Relaxed point defects in Cu2HgSnSe4 (I-42m)

Each is one defect in a periodic cell, named by the atoms that it adds and removes. Nearby atoms may have rearranged, and its site needn't be the most stable one. Unless it was free, the lattice is the bulk crystal's, which may come from another functional.

Cu in place of one Se atom (Cu13Hg6Se23Sn6, charge -3), loosely relaxed in r2SCAN+rVV10:
48
Lattice="2.9174 -8.7522 -5.7078 2.9174 8.7522 -5.7078 8.7522 -2.9174 5.7078" pbc="T T T"
Hg 6.21 0.668 -10.237
Cu 5.716 -2.929 -8.724
Cu 5.557 2.785 -8.568
Cu 8.719 -0.31 -8.46
Se 4.446 -4.473 -7.395
Se 7.118 -1.554 -7.314
Se 4.231 1.328 -7.242
Hg 8.989 -2.834 -5.772
Hg 2.96 -3.071 -5.735
Sn 5.758 -0.067 -5.684
Sn 5.768 -6.003 -5.643
Hg 8.729 2.88 -5.608
Hg 2.882 3.015 -5.62
Se 7.397 -4.311 -4.366
Se 13.025 -4.403 -4.242
Se 10.366 -1.317 -4.164
Se 4.456 4.546 -4.211
Se 7.19 1.377 -4.07
Se 4.339 -1.49 -4.029
Cu 5.024 -6.719 -3.259
Cu 8.701 -5.836 -3.047
Cu 5.899 -3.029 -2.991
Cu 11.593 -3.011 -2.93
Cu 8.775 -0.029 -2.895
Cu 5.79 3.021 -2.948
Cu 2.819 -0.053 -2.794
Se 7.02 -7.205 -1.907
Se 4.48 -4.721 -1.934
Se 10.135 -4.457 -1.658
Se 7.305 -1.543 -1.671
Se 4.353 1.522 -1.744
Se 10.173 1.522 -1.67
Se 7.406 4.311 -1.726
Se 10.478 -10.455 -1.4
Se 1.192 -1.086 -1.353
Sn 2.893 -2.85 -0.41
Sn 8.845 -8.714 -0.31
Sn 8.76 -2.955 -0.089
Hg 5.682 -0.019 -0.055
Sn 8.694 2.854 -0.008
Se 10.1 -7.288 1.65
Se 7.343 -4.324 1.577
Se 4.301 -1.593 1.572
Se 10.145 -1.524 1.551
Se 7.288 1.361 1.611
Cu 5.957 -2.803 2.895
Cu 8.7 -0.114 2.929
Cu 8.855 -5.656 2.994

Cu in place of one Se atom (Cu13Hg6Se23Sn6, charge -2, atomic moments summing to 0.8 μB), loosely relaxed in r2SCAN+rVV10:
48
Lattice="2.9174 -8.7522 -5.7078 2.9174 8.7522 -5.7078 8.7522 -2.9174 5.7078" pbc="T T T"
Cu 5.706 -2.953 -8.687
Cu 5.536 2.806 -8.583
Cu 8.744 -0.296 -8.488
Se 4.447 -4.495 -7.362
Se 7.129 -1.519 -7.339
Se 4.245 1.33 -7.27
Hg 2.96 -3.027 -5.757
Hg 8.972 -2.83 -5.81
Sn 5.772 -0.043 -5.699
Sn 5.785 -5.951 -5.583
Hg 8.715 2.918 -5.647
Hg 3.298 -8.057 -4.653
Se 7.412 -4.28 -4.341
Se 13.072 -4.402 -4.227
Se 10.34 -1.337 -4.158
Se 4.351 -1.461 -4.06
Se 7.212 1.381 -4.082
Se 4.425 4.471 -4.142
Cu 4.964 -6.736 -3.239
Cu 8.719 -5.829 -3.061
Cu 5.893 -2.998 -3.005
Cu 11.601 -3.023 -2.951
Cu 8.769 -0.033 -2.885
Cu 5.799 2.951 -2.909
Cu 2.836 -0.075 -2.776
Se 4.45 -4.657 -1.951
Se 7.058 -7.202 -1.926
Se 10.139 -4.438 -1.67
Se 7.309 -1.542 -1.67
Se 4.312 1.519 -1.68
Se 10.172 1.505 -1.659
Se 7.405 4.303 -1.721
Se 10.38 -10.385 -1.422
Se 1.269 -1.213 -1.361
Sn 8.779 -8.693 -0.257
Sn 2.886 -2.941 -0.287
Sn 8.766 -2.947 -0.083
Hg 5.742 -0.007 -0.068
Sn 8.725 2.875 -0.008
Hg 11.61 0.055 0.08
Se 4.322 -1.584 1.549
Se 10.104 -7.273 1.618
Se 7.345 -4.329 1.571
Se 10.148 -1.548 1.586
Se 7.319 1.387 1.601
Cu 5.933 -2.827 2.868
Cu 8.702 -0.109 2.929
Cu 8.822 -5.689 2.982

Cu in place of one Sn atom (Cu13Hg6Se24Sn5, charge -3), loosely relaxed in r2SCAN+rVV10:
48
Lattice="2.9174 -8.7522 -5.7078 2.9174 8.7522 -5.7078 8.7522 -2.9174 5.7078" pbc="T T T"
Hg 5.843 -0.034 -11.37
Cu 5.88 -2.875 -8.512
Cu 8.72 -0.025 -8.507
Cu 5.786 2.902 -8.51
Se 4.41 -4.397 -7.324
Se 7.131 -1.288 -7.274
Se 4.572 1.286 -7.261
Hg 3.084 2.794 -5.858
Hg 8.632 -2.766 -5.843
Sn 5.834 -5.832 -5.713
Cu 5.828 -0.037 -5.696
Sn 11.643 0.005 -5.692
Sn 5.839 5.793 -5.708
Hg 3.04 -2.8 -5.568
Hg 8.572 2.773 -5.575
Se 7.098 1.265 -4.153
Se 4.415 -7.231 -4.062
Se 7.258 -4.398 -4.106
Se 10.235 -1.435 -4.09
Se 4.538 -1.303 -4.146
Se 4.392 4.414 -4.087
Se 13.066 -4.416 -4.038
Cu 8.745 -5.81 -2.852
Cu 5.801 -2.879 -2.903
Cu 2.954 -0.037 -2.922
Cu 8.702 0.03 -2.92
Cu 5.868 2.877 -2.922
Cu 11.711 -2.847 -2.787
Cu 11.659 2.908 -2.841
Cu 8.75 5.818 -2.848
Se 10.175 -10.172 -1.605
Se 7.327 -7.317 -1.612
Se 4.361 -4.344 -1.621
Se 10.193 -4.336 -1.611
Se 1.51 -1.498 -1.614
Se 7.352 -1.523 -1.638
Se 4.324 1.501 -1.645
Se 10.161 1.457 -1.611
Se 7.305 4.322 -1.612
Sn 8.768 -2.927 0.009
Hg 5.83 -0.023 -0.032
Sn 8.778 2.933 -0.026
Se 10.173 -7.328 1.605
Se 7.317 -4.359 1.597
Se 4.329 -1.496 1.622
Se 10.187 -1.481 1.605
Se 7.324 1.514 1.598
Cu 8.762 0.01 2.841

Cu in place of one Sn atom (Cu13Hg6Se24Sn5, charge -2, atomic moments summing to 0.9 μB), loosely relaxed in r2SCAN+rVV10:
48
Lattice="2.9174 -8.7522 -5.7078 2.9174 8.7522 -5.7078 8.7522 -2.9174 5.7078" pbc="T T T"
Hg 5.843 -0.022 -11.374
Cu 5.879 -2.881 -8.522
Cu 8.72 -0.022 -8.521
Cu 5.789 2.898 -8.512
Se 4.409 -4.397 -7.322
Se 7.121 -1.277 -7.292
Se 4.572 1.279 -7.276
Hg 8.625 -2.768 -5.839
Hg 3.073 2.787 -5.836
Sn 5.838 -5.826 -5.722
Cu 5.83 -0.032 -5.705
Sn 11.656 0.008 -5.699
Sn 5.839 5.814 -5.705
Hg 3.031 -2.809 -5.575
Hg 8.594 2.783 -5.59
Se 4.531 -1.305 -4.158
Se 7.121 1.274 -4.158
Se 4.424 -7.221 -4.077
Se 7.252 -4.386 -4.108
Se 13.064 -4.42 -4.058
Se 10.233 -1.43 -4.09
Se 4.399 4.41 -4.085
Cu 8.742 -5.802 -2.859
Cu 5.792 -2.88 -2.897
Cu 2.956 -0.043 -2.909
Cu 8.712 0.03 -2.904
Cu 5.877 2.877 -2.92
Cu 11.703 -2.855 -2.794
Cu 11.657 2.899 -2.836
Cu 8.755 5.809 -2.848
Se 10.175 -10.174 -1.608
Se 7.33 -7.314 -1.612
Se 4.355 -4.338 -1.613
Se 10.189 -4.338 -1.604
Se 1.503 -1.498 -1.612
Se 7.345 -1.522 -1.632
Se 4.329 1.5 -1.643
Se 10.168 1.455 -1.601
Se 7.298 4.328 -1.61
Sn 8.763 -2.927 0.01
Hg 5.824 -0.023 -0.026
Sn 8.758 2.92 -0.014
Se 10.176 -7.332 1.616
Se 7.324 -4.362 1.602
Se 4.332 -1.497 1.635
Se 10.192 -1.49 1.609
Se 7.318 1.506 1.608
Cu 8.766 0.006 2.844

Hg in place of one Se atom (Cu12Hg7Se23Sn6, charge +2), relaxed in r2SCAN+rVV10:
48
Lattice="2.9174 -8.7522 -5.7078 2.9174 8.7522 -5.7078 8.7522 -2.9174 5.7078" pbc="T T T"
Cu 5.822 -2.92 -8.618
Cu 5.578 3.114 -8.254
Cu 8.962 -0.243 -8.241
Se 4.443 -4.427 -7.38
Se 7.185 -1.42 -7.327
Se 4.362 1.372 -7.32
Hg 2.986 -2.892 -5.798
Hg 8.816 -2.894 -5.753
Sn 5.791 -5.889 -5.716
Sn 5.829 0.033 -5.659
Hg 8.762 2.918 -5.664
Sn 5.855 5.841 -5.673
Se 7.248 -4.397 -4.176
Se 13.065 -4.42 -4.071
Se 4.419 -1.429 -4.091
Se 10.258 -1.4 -4.091
Se 7.274 1.427 -4.05
Se 4.416 4.408 -4.091
Hg 4.256 -7.419 -3.772
Cu 8.718 -5.8 -2.965
Cu 5.865 -2.953 -2.919
Cu 11.608 -2.951 -2.869
Cu 2.953 0.011 -2.888
Cu 5.861 2.938 -2.869
Cu 8.768 -0.01 -2.842
Se 10.196 -10.113 -1.656
Se 7.338 -1.526 -1.65
Se 4.34 1.52 -1.663
Se 10.194 1.515 -1.652
Se 7.36 -7.284 -1.613
Se 10.139 -4.37 -1.641
Se 4.37 -4.327 -1.611
Se 1.561 -1.492 -1.634
Se 7.365 4.356 -1.648
Hg 11.485 5.654 -0.192
Hg 5.87 0.029 -0.105
Sn 8.776 -8.735 0.019
Sn 8.764 -2.916 -0.023
Hg 11.607 0.021 0.015
Sn 8.739 2.889 -0.027
Se 10.224 -7.282 1.581
Se 7.354 -4.313 1.625
Se 4.374 -1.455 1.596
Se 10.177 -1.51 1.621
Se 7.313 1.501 1.595
Cu 8.793 -5.809 2.838
Cu 5.859 -2.88 2.837
Cu 8.774 0.039 2.792

Hg in place of one Se atom (Cu12Hg7Se23Sn6, charge -2), relaxed in r2SCAN+rVV10:
48
Lattice="2.9174 -8.7522 -5.7078 2.9174 8.7522 -5.7078 8.7522 -2.9174 5.7078" pbc="T T T"
Cu 5.762 -2.777 -8.739
Cu 9.006 -0.462 -8.154
Cu 5.39 3.102 -8.151
Se 4.438 -4.362 -7.52
Se 7.229 -1.628 -7.196
Se 4.234 1.3 -7.207
Sn 5.477 -6.107 -5.782
Sn 5.85 -0.052 -5.681
Sn 11.782 -0.087 -5.676
Hg 8.745 2.823 -5.72
Hg 3.337 -8.296 -5.476
Hg 8.787 -3.151 -5.482
Se 13.13 -4.249 -4.291
Se 7.108 -4.601 -4.187
Se 4.381 -1.485 -4.132
Se 10.246 -1.431 -4.062
Se 7.232 1.406 -4.051
Se 4.415 4.505 -4.11
Hg 4.44 -7.284 -3.084
Cu 8.666 -5.912 -2.929
Cu 11.617 -3.052 -2.909
Cu 5.8 -3.031 -2.948
Cu 2.914 -0.034 -2.92
Cu 5.848 3.013 -2.881
Cu 8.722 -0.038 -2.83
Cu 11.622 2.981 -2.798
Se 4.298 1.563 -1.779
Se 10.105 -4.443 -1.661
Se 7.268 -1.584 -1.68
Se 10.245 -10.205 -1.647
Se 7.375 -7.434 -1.561
Se 4.307 -4.381 -1.596
Se 1.442 -1.414 -1.628
Se 10.134 1.493 -1.624
Se 7.36 4.37 -1.639
Hg 5.756 0.098 -0.193
Hg 11.724 -5.963 -0.115
Sn 8.73 -2.957 -0.062
Sn 2.897 -2.831 -0.069
Sn 8.747 2.948 0.025
Hg 11.605 0.08 0.092
Se 7.256 1.456 1.533
Se 7.298 -4.347 1.581
Se 4.402 -1.489 1.564
Se 10.108 -1.529 1.587
Se 10.155 -7.249 1.657
Cu 8.709 0.039 2.806
Cu 5.879 -2.892 2.857

Hg in place of one Se atom (Cu12Hg7Se23Sn6, charge -4), loosely relaxed in r2SCAN+rVV10:
48
Lattice="2.9174 -8.7522 -5.7078 2.9174 8.7522 -5.7078 8.7522 -2.9174 5.7078" pbc="T T T"
Cu 5.734 -2.917 -8.752
Hg 7.21 1.34 -8.695
Cu 5.384 3.252 -8.258
Cu 9.067 -0.526 -8.246
Se 4.422 -4.428 -7.45
Se 7.411 -1.916 -7.374
Se 4.037 1.52 -7.374
Sn 6.206 0.254 -6.104
Hg 3.184 -2.797 -5.799
Sn 5.46 -6.16 -5.664
Hg 8.659 2.782 -5.665
Hg 3.34 -8.372 -5.46
Hg 8.691 -3.097 -5.422
Se 4.623 -1.233 -4.323
Se 13.098 -4.313 -4.213
Se 4.418 4.427 -4.172
Se 7.097 -4.595 -4.118
Se 10.18 -1.371 -4.119
Se 7.272 1.496 -3.86
Cu 11.563 -2.986 -2.966
Cu 5.805 -2.876 -3.042
Cu 3.066 -0.026 -2.971
Cu 8.677 -5.918 -2.912
Cu 8.796 0.048 -2.763
Cu 5.853 3.082 -2.795
Se 10.118 -4.428 -1.682
Se 4.372 -4.34 -1.681
Se 7.344 -1.556 -1.691
Se 1.544 -1.406 -1.692
Se 4.306 1.613 -1.731
Se 10.214 -10.222 -1.637
Se 7.32 -7.438 -1.616
Se 10.248 1.537 -1.561
Se 7.364 4.454 -1.567
Hg 5.812 0.102 -0.231
Sn 8.745 -2.974 -0.06
Sn 2.893 -2.907 -0.121
Sn 8.839 -8.792 0.003
Sn 8.768 2.971 -0.023
Hg 11.57 -0.059 0.164
Se 4.448 -1.522 1.437
Se 10.206 -7.123 1.496
Se 7.28 1.485 1.515
Se 7.306 -4.363 1.571
Se 10.065 -1.576 1.678
Cu 5.868 -2.892 2.814
Cu 8.661 0.053 2.848
Cu 8.769 -5.76 2.887

Hg in place of one Se atom (Cu12Hg7Se23Sn6, charge +1, atomic moments summing to 0.8 μB), relaxed in r2SCAN+rVV10:
48
Lattice="2.9174 -8.7522 -5.7078 2.9174 8.7522 -5.7078 8.7522 -2.9174 5.7078" pbc="T T T"
Cu 5.826 -2.915 -8.624
Cu 8.964 -0.254 -8.253
Cu 5.556 3.115 -8.249
Se 4.477 -4.434 -7.378
Se 7.204 -1.448 -7.305
Se 4.341 1.37 -7.291
Hg 3.023 -2.916 -5.83
Hg 8.802 -2.936 -5.715
Sn 5.839 0.02 -5.665
Hg 8.763 2.908 -5.677
Sn 5.753 -5.942 -5.641
Se 7.265 -4.389 -4.163
Se 13.029 -4.445 -4.072
Se 4.418 -1.431 -4.099
Se 10.255 -1.39 -4.099
Se 7.277 1.429 -4.058
Se 4.425 4.428 -4.096
Hg 4.134 -7.522 -3.74
Cu 8.732 -5.8 -2.955
Cu 5.868 -2.939 -2.916
Cu 11.605 -2.935 -2.884
Cu 2.981 0.038 -2.897
Cu 5.865 2.957 -2.881
Cu 8.774 0.002 -2.836
Se 10.214 -10.105 -1.659
Se 4.351 1.558 -1.67
Se 7.375 4.366 -1.653
Se 7.367 -7.294 -1.63
Se 10.151 -4.369 -1.635
Se 4.375 -4.332 -1.631
Se 1.568 -1.457 -1.644
Se 7.341 -1.517 -1.648
Se 10.203 1.526 -1.649
Hg 5.835 0.051 -0.129
Hg 11.5 5.673 -0.139
Sn 8.783 -8.737 0.009
Sn 2.933 -2.911 0.004
Sn 8.771 -2.913 -0.029
Hg 11.609 0.027 0.034
Sn 8.721 2.883 -0.029
Se 10.225 -7.274 1.573
Se 7.352 -4.312 1.614
Se 4.376 -1.462 1.578
Se 10.168 -1.508 1.624
Se 7.299 1.488 1.583
Cu 8.805 -5.793 2.841
Cu 5.87 -2.867 2.834
Cu 8.784 0.063 2.792

Hg in place of one Se atom (Cu12Hg7Se23Sn6, charge -1, atomic moments summing to 0.7 μB), relaxed in r2SCAN+rVV10:
48
Lattice="2.9174 -8.7522 -5.7078 2.9174 8.7522 -5.7078 8.7522 -2.9174 5.7078" pbc="T T T"
Cu 5.792 -2.791 -8.714
Cu 9.003 -0.427 -8.131
Cu 5.421 3.119 -8.123
Se 4.436 -4.362 -7.518
Se 7.233 -1.614 -7.178
Se 4.237 1.317 -7.194
Sn 5.456 -6.154 -5.84
Hg 2.985 -3.012 -5.826
Sn 5.839 -0.045 -5.67
Hg 8.752 2.852 -5.703
Hg 3.302 -8.317 -5.643
Sn 11.718 -0.082 -5.645
Hg 8.708 -3.195 -5.49
Se 13.171 -4.243 -4.264
Se 7.032 -4.666 -4.166
Se 4.376 -1.479 -4.124
Se 10.213 -1.466 -4.062
Se 7.251 1.403 -4.061
Se 4.422 4.484 -4.097
Hg 4.339 -7.37 -3.135
Cu 5.807 -3.013 -2.953
Cu 8.673 -5.897 -2.936
Cu 11.632 -3.03 -2.903
Cu 2.914 -0.022 -2.913
Cu 5.867 2.995 -2.892
Cu 8.727 -0.039 -2.827
Se 4.327 1.545 -1.777
Se 10.189 -10.15 -1.652
Se 10.108 -4.432 -1.666
Se 7.267 -1.58 -1.674
Se 4.316 -4.346 -1.576
Se 1.486 -1.465 -1.626
Se 10.155 1.497 -1.637
Se 7.348 4.373 -1.629
Se 7.38 -7.407 -1.55
Hg 5.795 0.108 -0.166
Sn 8.735 -2.951 -0.06
Sn 2.916 -2.848 -0.014
Sn 8.79 2.973 -0.005
Hg 11.583 0.071 0.103
Se 7.296 1.508 1.524
Se 10.184 -7.293 1.632
Se 7.314 -4.337 1.602
Se 4.399 -1.455 1.579
Se 10.1 -1.532 1.611
Cu 8.708 0.047 2.8
Cu 8.746 -5.797 2.864
Cu 5.858 -2.891 2.854

Hg in place of one Se atom (Cu12Hg7Se23Sn6, charge -3, atomic moments summing to 0.7 μB), loosely relaxed in r2SCAN+rVV10:
48
Lattice="2.9174 -8.7522 -5.7078 2.9174 8.7522 -5.7078 8.7522 -2.9174 5.7078" pbc="T T T"
Cu 5.763 -2.873 -8.751
Cu 9.043 -0.509 -8.236
Cu 5.377 3.193 -8.234
Se 4.446 -4.412 -7.475
Se 7.334 -1.784 -7.296
Se 4.116 1.444 -7.308
Sn 6.029 0.12 -5.889
Hg 3.113 -2.869 -5.83
Sn 5.484 -6.125 -5.677
Hg 8.703 2.823 -5.736
Hg 3.361 -8.337 -5.47
Hg 8.784 -3.11 -5.482
Se 7.141 -4.567 -4.156
Se 13.128 -4.286 -4.244
Se 4.518 -1.337 -4.222
Se 4.438 4.469 -4.159
Se 10.241 -1.383 -4.106
Se 7.306 1.492 -3.947
Hg 4.332 -7.379 -2.995
Cu 5.824 -2.94 -3.002
Cu 2.995 -0.005 -2.95
Cu 8.676 -5.914 -2.92
Cu 11.598 -3.007 -2.942
Cu 5.853 3.046 -2.85
Cu 8.787 0.017 -2.807
Se 10.115 -4.423 -1.682
Se 4.338 -4.348 -1.671
Se 7.328 -1.552 -1.699
Se 1.496 -1.406 -1.681
Se 4.301 1.605 -1.742
Se 10.232 -10.222 -1.64
Se 7.344 -7.44 -1.613
Se 10.2 1.544 -1.603
Se 7.379 4.402 -1.612
Hg 5.799 0.107 -0.226
Sn 2.902 -2.86 -0.118
Sn 8.76 -2.943 -0.072
Sn 8.864 -8.795 -0.007
Sn 8.766 2.962 0.013
Hg 11.577 0.038 0.112
Se 10.188 -7.164 1.541
Se 7.308 -4.334 1.54
Se 4.443 -1.509 1.474
Se 7.275 1.469 1.527
Se 10.096 -1.534 1.63
Cu 5.878 -2.892 2.821
Cu 8.683 0.044 2.839
Cu 8.737 -5.747 2.862

Hg in place of one Sn atom (Cu12Hg7Se24Sn5, charge -2), loosely relaxed in r2SCAN+rVV10:
48
Lattice="2.9174 -8.7522 -5.7078 2.9174 8.7522 -5.7078 8.7522 -2.9174 5.7078" pbc="T T T"
Hg 5.813 -0.016 -11.36
Cu 5.839 -2.948 -8.588
Se 7.256 -1.423 -7.458
Se 4.413 1.408 -7.442
Se 4.399 -4.403 -7.329
Hg 8.623 -2.789 -5.781
Hg 3.057 2.794 -5.774
Sn 5.833 -5.82 -5.719
Hg 5.841 -0.018 -5.698
Sn 11.639 0.01 -5.714
Sn 5.841 5.798 -5.708
Hg 3.006 -2.825 -5.631
Hg 8.644 2.795 -5.606
Se 4.415 -7.225 -4.085
Se 7.258 -4.404 -4.099
Se 13.056 -4.438 -4.061
Se 10.212 -1.418 -4.118
Se 4.417 4.385 -4.096
Se 4.399 -1.444 -3.976
Se 7.26 1.408 -3.967
Cu 5.858 -8.745 -2.886
Cu 2.881 -5.8 -2.889
Cu 8.749 -5.82 -2.866
Cu 11.636 -2.902 -2.881
Cu 5.822 -2.957 -2.822
Cu 2.895 -0.01 -2.833
Cu 8.793 0.015 -2.821
Cu 5.868 2.946 -2.824
Cu 11.662 2.924 -2.847
Se 10.173 -10.164 -1.611
Se 7.321 -7.312 -1.632
Se 4.34 -4.391 -1.593
Se 10.182 -4.346 -1.624
Se 1.475 -1.505 -1.575
Se 7.37 -1.534 -1.638
Se 4.329 1.51 -1.632
Se 10.214 1.486 -1.566
Se 7.331 4.379 -1.575
Hg 5.846 -0.028 -0.053
Sn 8.776 -2.931 0.011
Sn 8.758 2.922 -0.027
Se 10.145 -7.3 1.574
Se 7.33 -4.344 1.604
Se 4.362 -1.504 1.591
Se 10.179 -1.485 1.629
Se 7.315 1.506 1.591
Cu 5.849 -2.922 2.849
Cu 8.746 0.018 2.841

Hg in place of one Sn atom (Cu12Hg7Se24Sn5, charge -1, atomic moments summing to 0.9 μB), loosely relaxed in r2SCAN+rVV10:
48
Lattice="2.9174 -8.7522 -5.7078 2.9174 8.7522 -5.7078 8.7522 -2.9174 5.7078" pbc="T T T"
Hg 5.811 -0.007 -11.368
Cu 5.848 -2.943 -8.596
Se 7.251 -1.415 -7.458
Se 4.414 1.409 -7.439
Se 4.405 -4.401 -7.334
Hg 8.624 -2.8 -5.79
Hg 3.04 2.796 -5.772
Sn 5.835 -5.817 -5.722
Hg 5.836 -0.02 -5.691
Sn 5.84 5.808 -5.701
Hg 3.003 -2.829 -5.644
Hg 8.656 2.8 -5.621
Se 4.417 -7.221 -4.09
Se 7.253 -4.391 -4.099
Se 13.057 -4.432 -4.07
Se 10.206 -1.416 -4.121
Se 4.423 4.373 -4.093
Se 4.395 -1.445 -3.982
Se 7.273 1.411 -3.975
Cu 5.854 -8.751 -2.891
Cu 2.873 -5.807 -2.888
Cu 8.745 -5.812 -2.87
Cu 11.638 -2.893 -2.879
Cu 5.811 -2.956 -2.814
Cu 2.892 -0.023 -2.819
Cu 8.794 0.016 -2.815
Cu 5.882 2.941 -2.82
Cu 11.66 2.914 -2.843
Se 10.174 -10.163 -1.615
Se 7.324 -7.312 -1.634
Se 4.333 -4.39 -1.59
Se 10.181 -4.341 -1.624
Se 1.469 -1.51 -1.57
Se 7.365 -1.532 -1.636
Se 4.329 1.509 -1.636
Se 10.209 1.487 -1.565
Se 7.337 4.378 -1.577
Hg 5.842 -0.026 -0.053
Sn 8.729 -8.741 -0.01
Sn 8.776 -2.929 0.015
Sn 8.747 2.915 -0.012
Se 10.15 -7.298 1.577
Se 7.335 -4.348 1.607
Se 4.367 -1.502 1.6
Se 10.188 -1.491 1.632
Se 7.309 1.5 1.598
Cu 5.853 -2.929 2.847
Cu 8.752 0.015 2.839

Sn in place of one Se atom (Cu12Hg6Se23Sn7, charge -2), loosely relaxed in r2SCAN+rVV10:
48
Lattice="2.9174 -8.7522 -5.7078 2.9174 8.7522 -5.7078 8.7522 -2.9174 5.7078" pbc="T T T"
Cu 5.803 -2.874 -8.679
Cu 8.847 -0.256 -8.483
Cu 5.606 3.015 -8.458
Se 4.462 -4.383 -7.397
Se 7.243 -1.543 -7.275
Se 4.298 1.394 -7.264
Sn 5.716 -5.935 -5.678
Hg 2.97 -2.997 -5.73
Sn 5.849 -0.015 -5.733
Hg 3.275 -8.62 -5.622
Hg 8.847 -2.94 -5.619
Se 7.272 -4.412 -4.169
Se 13.07 -4.376 -4.194
Se 4.419 -1.407 -4.111
Se 10.314 -1.372 -4.089
Se 7.276 1.424 -4.125
Se 4.439 4.482 -4.144
Sn 4.405 -7.261 -3.661
Cu 8.683 -5.854 -2.879
Cu 5.837 -2.961 -2.915
Cu 11.647 -2.978 -2.878
Cu 2.932 0.029 -2.873
Cu 8.742 -0.018 -2.875
Cu 5.873 2.978 -2.935
Cu 11.55 2.963 -2.805
Cu 8.876 5.782 -2.782
Se 7.297 -7.419 -1.668
Se 4.267 -4.327 -1.661
Se 1.514 -1.521 -1.72
Se 4.353 1.576 -1.715
Se 10.229 -10.186 -1.587
Se 10.143 -4.391 -1.629
Se 7.3 -1.511 -1.645
Se 10.123 1.487 -1.601
Se 7.352 4.341 -1.64
Hg 5.816 -5.851 -0.129
Hg 5.74 0.062 -0.068
Sn 8.844 -8.696 -0.02
Sn 8.749 -2.919 -0.044
Sn 2.977 -2.812 -0.026
Sn 8.716 2.916 0.027
Hg 11.616 0.015 0.08
Se 7.3 -4.356 1.526
Se 10.102 -1.516 1.649
Se 7.282 1.477 1.613
Se 10.122 -7.209 1.677
Se 4.488 -1.542 1.665
Cu 8.734 0.039 2.89

Sn in place of one Se atom (Cu12Hg6Se23Sn7, charge -1, atomic moments summing to 0.7 μB), loosely relaxed in r2SCAN+rVV10:
48
Lattice="2.9174 -8.7522 -5.7078 2.9174 8.7522 -5.7078 8.7522 -2.9174 5.7078" pbc="T T T"
Cu 5.789 -2.88 -8.671
Cu 8.882 -0.268 -8.351
Cu 5.569 3.033 -8.336
Se 4.458 -4.401 -7.399
Se 7.222 -1.549 -7.265
Se 4.283 1.356 -7.249
Hg 2.997 -2.947 -5.771
Sn 5.736 -5.925 -5.69
Sn 5.848 -0.019 -5.708
Hg 3.213 -8.568 -5.621
Hg 8.858 -2.971 -5.637
Se 7.272 -4.408 -4.172
Se 13.069 -4.389 -4.199
Se 4.411 -1.412 -4.093
Se 10.29 -1.375 -4.089
Se 7.271 1.423 -4.107
Se 4.436 4.477 -4.128
Sn 4.391 -7.277 -3.636
Cu 8.697 -5.845 -2.904
Cu 5.847 -2.954 -2.921
Cu 11.639 -2.985 -2.906
Cu 2.917 0.021 -2.875
Cu 8.736 -0.014 -2.861
Cu 11.594 2.931 -2.856
Cu 5.866 2.972 -2.92
Se 1.484 -1.509 -1.7
Se 4.337 1.572 -1.717
Se 7.359 4.342 -1.659
Se 10.212 -10.195 -1.641
Se 7.37 -7.398 -1.611
Se 10.143 -4.386 -1.641
Se 4.318 -4.325 -1.627
Se 7.306 -1.52 -1.645
Se 10.14 1.488 -1.619
Hg 5.847 -5.864 -0.063
Hg 5.79 0.089 -0.107
Sn 8.857 -8.766 -0.007
Sn 8.758 -2.92 -0.043
Sn 2.93 -2.84 -0.045
Sn 8.724 2.914 0.003
Hg 11.61 0.045 0.076
Se 10.168 -7.255 1.623
Se 7.314 -4.33 1.566
Se 4.41 -1.494 1.589
Se 10.123 -1.506 1.628
Se 7.291 1.481 1.594
Cu 5.88 -2.915 2.854
Cu 8.738 0.035 2.864

Sn in place of one Cu atom (Cu11Hg6Se24Sn7, charge +3), loosely relaxed in r2SCAN+rVV10:
48
Lattice="2.9174 -8.7522 -5.7078 2.9174 8.7522 -5.7078 8.7522 -2.9174 5.7078" pbc="T T T"
Cu 5.836 -2.942 -8.561
Sn 5.833 2.905 -8.551
Cu 8.765 -0.036 -8.494
Se 4.395 -4.445 -7.371
Se 7.257 -1.46 -7.329
Se 4.282 1.337 -7.199
Sn 5.922 -5.745 -5.779
Hg 3.078 -2.802 -5.818
Sn 11.604 -0.117 -5.787
Hg 8.784 -2.961 -5.702
Sn 5.934 -0.068 -5.65
Hg 8.903 2.747 -5.564
Sn 5.764 5.904 -5.64
Se 4.485 -7.371 -4.226
Se 7.274 -4.421 -4.055
Se 13.076 -4.446 -4.054
Se 4.402 -1.389 -4.055
Se 10.213 -1.405 -4.067
Se 7.226 1.449 -4.033
Se 4.432 4.4 -4.042
Cu 8.783 -5.844 -2.877
Cu 5.879 -2.879 -2.921
Cu 11.617 -2.938 -2.899
Cu 2.918 0.03 -2.853
Cu 8.724 0.015 -2.851
Cu 5.826 2.919 -2.781
Cu 11.648 2.965 -2.792
Se 10.191 -10.166 -1.689
Se 7.357 -7.326 -1.654
Se 10.161 -4.35 -1.631
Se 1.522 -1.484 -1.647
Se 7.32 -1.487 -1.625
Se 4.339 1.477 -1.611
Se 10.148 1.51 -1.642
Se 7.348 4.355 -1.64
Se 4.465 -4.259 -1.508
Hg 11.468 5.684 -0.119
Sn 8.751 -2.908 -0.028
Hg 5.852 0.001 0.02
Sn 8.72 2.923 -0.008
Hg 11.503 0.18 0.134
Se 10.085 -7.24 1.499
Se 7.349 -4.314 1.624
Se 4.338 -1.479 1.631
Se 10.177 -1.532 1.614
Se 7.343 1.492 1.619
Cu 5.836 -2.906 2.832
Cu 8.771 -0.022 2.782
